Relaxed crystal structures

PtSi64 (R-3m), relaxed in r2SCAN:
{"group": "R-3m", "cell": {"a": 15.456, "c": 18.919}, "sites": [["Pt", "3a", 0, 0, 0], ["Si", "6c", 0, 0, 0.1847], ["Si", "6c", 0, 0, 0.3102], ["Si", "18h", 0.0829, 0.9171, 0.3534], ["Si", "18h", 0.0829, 0.9171, 0.4784], ["Si", "18h", 0.0846, 0.9154, 0.8534], ["Si", "18h", 0.0884, 0.9116, 0.9777], ["Si", "18h", 0.1648, 0.8352, 0.6425], ["Si", "18h", 0.1666, 0.8334, 0.5182], ["Si", "36i", 0.0002, 0.2499, 0.3133], ["Si", "36i", 0.0005, 0.2507, 0.8113]]}

Si64O (R-3m), relaxed in r2SCAN:
{"group": "R-3m", "cell": {"a": 15.389, "c": 19.073}, "sites": [["O", "3a", 0, 0, 0], ["Si", "6c", 0, 0, 0.0843], ["Si", "6c", 0, 0, 0.4379], ["Si", "18h", 0.0852, 0.9148, 0.1113], ["Si", "18h", 0.0843, 0.9157, 0.2336], ["Si", "18h", 0.0838, 0.9162, 0.6031], ["Si", "18h", 0.0838, 0.9162, 0.7272], ["Si", "18h", 0.1673, 0.8327, 0.2719], ["Si", "18h", 0.1667, 0.8333, 0.7711], ["Si", "36i", -0.0002, 0.2483, 0.0626], ["Si", "36i", 0.0003, 0.2512, 0.5623]]}

PtSi64 (R-3m), relaxed in r2SCANh:
{"group": "R-3m", "cell": {"a": 15.435, "c": 18.892}, "sites": [["Pt", "3a", 0, 0, 0], ["Si", "6c", 0, 0, 0.1847], ["Si", "6c", 0, 0, 0.3102], ["Si", "18h", 0.0829, 0.9171, 0.3534], ["Si", "18h", 0.0829, 0.9171, 0.4784], ["Si", "18h", 0.0846, 0.9154, 0.8534], ["Si", "18h", 0.0884, 0.9116, 0.9777], ["Si", "18h", 0.1648, 0.8352, 0.6425], ["Si", "18h", 0.1666, 0.8334, 0.5181], ["Si", "36i", 0.0001, 0.2499, 0.3133], ["Si", "36i", 0.0005, 0.2507, 0.8113]]}
